Relaxed structures: BaOs on amorphous HfSiO4

The learned potential PET-MAD made the oxide and the electrode by melting and quenching. DFT then relaxed the atoms toward forces of 0.1 eV/Å.

A periodic stack of oxide and electrode (Ba16Hf19O76Os15Si19), relaxed in r2SCAN:
145
Lattice="10.5 0 0 0 10.5 0 0 0 25.3947" pbc="T T T"
Si 4.932 5.966 0.028
Si 9.606 7.092 0.111
O 8.337 3.754 0.329
Si 2.029 7.632 0.361
O 6.426 1.654 0.513
O 9.268 8.668 0.482
O 4.167 0.467 0.603
O 4.978 7.472 0.577
O 9.597 0.97 0.696
Hf 6.314 3.752 0.699
O 6.352 9.621 1.046
O 4.514 4.866 1.212
O 1.937 9.028 1.191
Si 5.626 0.532 1.353
Hf 2.362 0.604 1.522
O 9.282 6.436 1.578
O 2.547 6.651 1.598
Si 5.745 8.277 1.735
O 0.598 4.27 1.82
Hf 2.568 4.239 2.084
Si 9.557 1.038 2.284
O 2.739 2.303 2.379
Hf 9.289 4.461 2.39
O 7.021 7.601 2.413
Hf 8.785 8.332 2.643
O 6.958 4.412 2.652
O 0.599 0.732 2.823
O 4.626 8.63 2.846
O 8.656 10.322 2.844
O 5.519 0.814 2.918
O 9.066 2.457 2.903
Hf 2.63 8.002 3.158
O 2.807 10.083 3.49
O 0.587 8.114 3.574
O 4.634 3.793 3.924
O 1.998 4.661 3.992
Si 6.02 4.655 3.987
O 9.377 5.207 4.279
O 5.713 6.226 4.311
Hf 4.814 10.376 4.529
O 8.792 8.382 4.632
Hf 1.549 0.707 4.694
O 3.319 7.237 4.835
Si 10.352 8.396 5.028
O 0.836 2.475 5.11
O 6.634 3.95 5.341
O 3.392 1.091 5.436
Ba 8.345 1.985 5.449
Si 1.604 3.921 5.364
Si 4.872 7.143 5.384
O 5.334 8.707 5.533
O 5.912 1.171 5.584
O 0.453 9.8 5.609
Hf 4.741 2.86 5.798
Si 9.748 5.633 5.812
O 10.488 7.121 6.025
O 2.915 3.698 6.289
O 0.49 4.688 6.303
O 8.518 5.572 6.866
O 5.071 6.441 6.852
O 5.369 3.534 7.595
Hf 6.586 5.212 7.664
Ba 3.15 5.123 8.631
Ba 9.46 7.512 8.708
Ba 5.325 8.58 8.942
Ba 5.986 2.26 9.947
Os 6.402 5.88 10.198
Ba 0.955 0.432 10.676
Os 2.488 7.822 10.963
Os 10.417 7.729 11.367
Os 4.485 6.567 11.539
Os 7.923 7.158 11.706
Os 4.524 4.041 11.992
Os 3.73 9.715 11.981
Os 3.621 1.672 12.175
Os 5.901 8.473 12.494
Ba 1.536 4.696 12.559
Ba 7.908 4.252 13.134
Os 1.469 8.214 13.269
Os 9.813 6.938 13.629
Os 4.678 5.532 13.932
Os 3.759 7.978 13.942
Ba 5.603 1.233 14.065
Ba 8.859 9.703 14.05
Os 6.517 6.958 14.265
Ba 2.178 0.634 14.969
Os 8.47 6.69 15.54
Ba 1.553 6.726 16.124
Ba 5.343 8.918 16.887
Ba 5.551 4.839 17.006
O 4.098 0.754 17.165
Si 3.916 1.507 18.563
Ba 9.572 3.649 18.59
O 4.78 2.907 18.738
O 2.363 1.759 19.012
Si 3.586 6.984 18.954
O 3.941 8.548 19.415
O 4.838 6.111 19.73
O 2.115 6.778 19.82
O 4.626 0.77 19.943
O 7.441 3.073 20.216
O 1.455 4.266 20.263
O 10.247 2.262 20.736
Hf 5.404 2.697 20.712
Ba 0.333 9.06 20.692
Hf 1.806 2.303 20.863
Si 1.496 5.722 20.901
Hf 4.388 9.548 21.088
Si 5.486 6.009 21.225
O 6.324 9.236 21.152
O 8.607 0.12 21.27
O 7.082 6.069 21.258
O 10.481 6.206 21.284
O 2.2 0.355 21.525
Hf 8.455 2.113 21.634
O 5.108 4.509 21.76
O 8.675 8.144 21.891
Si 7.694 9.446 21.959
O 4.763 7.174 22.139
O 2.701 8.457 22.091
O 6.429 1.636 22.164
O 2.415 5.819 22.288
Hf 8.746 6.165 22.299
O 1.776 2.801 22.938
O 8.686 4.067 22.915
Si 3.295 7.11 22.976
O 4.436 10.122 23.097
Hf 3.7 3.761 23.179
Hf 2.39 10.265 23.387
O 0.333 9.862 23.517
O 7.537 9.815 23.552
Hf 5.347 1.289 23.825
O 8.783 1.766 23.753
O 3.949 5.885 24.12
O 8.86 6.541 24.224
Si 9.05 3.289 24.322
O 5.245 3.254 24.401
O 2.826 8.028 24.379
Si 1.504 2.738 24.547
Hf 9.232 10.312 24.519
O 0.079 3.414 24.73
O 1.669 1.168 25.059
O 6.423 5.482 25.105
O 2.592 3.69 25.229
O 0.685 6.965 25.201

A periodic stack of oxide and electrode (Ba16Hf19O76Os15Si19), relaxed in r2SCAN:
145
Lattice="10.5 0 0 0 10.5 0 0 0 26.0102" pbc="T T T"
O 4.506 10.44 -0.002
O 2.52 3.893 0.324
Si 9.451 9.497 0.272
O 9.072 0.566 0.534
O 1.928 1.072 0.453
Hf 8.193 4.723 0.571
O 4.971 2.39 0.886
O 6.15 8.189 0.936
Hf 0.811 5.08 1.052
O 3.214 8.537 1.219
O 7.762 2.792 1.506
O 9.287 8.598 1.591
Si 8.137 1.197 1.678
Hf 2.716 2.367 1.663
O 6.36 5.035 1.918
O 9.441 5.694 1.928
O 6.722 0.492 2.02
Hf 5.14 9.628 1.975
O 3.753 0.627 2.407
O 1.004 3.432 2.359
O 1.304 6.854 2.351
Hf 5.851 3.161 2.567
Si 2.579 7.883 2.575
O 9.138 1.105 3.014
O 3.93 3.58 3.003
Hf 9.775 7.34 3.056
O 3.848 7.118 3.334
O 1.787 9.203 3.3
Hf 6.008 6.412 3.47
O 5.995 8.631 3.585
Si 2.936 10.432 3.7
O 2.125 1.528 3.759
O 7.887 7 3.785
Hf 0.321 2.657 4.109
O 5.452 1.946 4.231
O 9.351 9.114 4.282
Si 9.162 0.221 4.39
O 9.078 3.538 4.39
O 6.566 4.504 4.385
O 10.408 6.51 4.92
Hf 3.494 2.986 4.958
Hf 4.264 8.566 5.062
O 7.745 0.212 5.172
O 10.363 0.924 5.196
Hf 7.351 8.573 5.229
O 1.491 3.65 5.333
Si 7.847 3.991 5.302
O 3.093 10.321 5.361
O 3.729 4.85 5.506
O 5.813 7.039 5.468
O 2.691 7.559 5.908
Hf 6.001 1.251 5.963
Hf 1.954 5.71 5.996
O 5.717 9.657 6.1
O 7.255 2.825 6.266
O 8.346 5.204 6.286
Si 9.496 6.385 6.299
O 4.443 2.32 6.594
O 8.656 7.761 6.564
Ba 0.909 9.322 6.578
Ba 5.463 4.973 7.288
O 0.223 6.117 7.326
Ba 1.178 5.724 9.839
Ba 6.216 6.148 11.319
Ba 4.988 2.272 11.511
Ba 8.931 2.609 12.045
Os 3.205 4.96 12.302
Ba 9.044 8.772 12.569
Ba 1.876 10.369 12.728
Os 0.897 4.541 12.939
Os 9.203 5.659 12.958
Os 2.85 2.831 13.88
Os 4.873 4.937 13.969
Ba 5.422 8.282 14.238
Os 4.294 0.961 14.43
Os 7.274 5.126 14.41
Os 7.005 0.77 14.456
Os 0.531 2.466 14.586
Os 9.46 0.55 14.679
Ba 2.02 6.639 14.901
Os 5.686 2.922 14.971
Os 9.811 4.52 15.027
Os 8.111 2.825 15.31
Os 3.178 9.901 15.817
Os 0.838 10.081 15.802
Ba 9.096 7.736 16.402
Ba 2.89 2.546 17.027
Ba 6.046 0.264 17.516
Ba 6.188 5.211 17.472
Ba 9.842 1.829 17.819
Ba 2.223 8.788 18.643
O 1.317 5.407 18.916
O 9.802 7.306 19.169
O 3.841 4.259 19.334
O 9.28 4.619 19.334
Si 10.354 5.825 19.586
O 8.358 10.238 19.659
O 6.763 4.026 19.757
O 6.315 1.297 20.006
Si 2.539 4.98 19.98
O 8.719 2.29 20.321
Si 8.248 3.864 20.377
Hf 8.44 8.405 20.409
Si 7.774 0.972 20.61
Hf 5.173 2.942 20.572
O 2.926 6.441 20.616
O 1.812 3.95 21.009
O 0.108 5.87 21.168
O 2.798 8.966 21.272
O 8.476 4.407 21.87
Si 2.899 7.465 21.893
O 9.735 8.174 21.909
O 6.901 8.34 21.862
O 7.973 0.469 22.13
O 6.304 2.871 22.167
O 4.037 3.804 22.165
Hf 3.304 0.171 22.293
Si 2.447 3.381 22.397
Si 0 6.854 22.441
O 2.206 1.809 22.51
O 4.383 7.284 22.562
O 1.583 7.134 22.823
Si 5.971 7.389 22.795
O 5.195 10.456 22.782
O 6.651 5.906 22.905
Si 8.14 5.167 23.25
O 9.45 6.116 23.5
Hf 6.899 10.207 23.566
Hf 5.483 3.772 23.713
O 1.974 4.202 23.705
O 2.685 9.791 23.902
O 6.165 8.149 24.266
O 4.465 2.241 24.428
O 7.54 4.201 24.45
O 4.274 5.105 24.664
O 6.651 1.054 25.025
Si 2.717 4.877 25.004
O 8.18 9.053 25.257
Si 5.155 1.364 25.6
O 1.796 6.072 25.601
O 7.728 6.465 25.733
Si 7.046 7.883 25.671
O 0.4 9.3 25.661
Hf 2.334 9.808 25.785
O 9.956 4.251 25.941
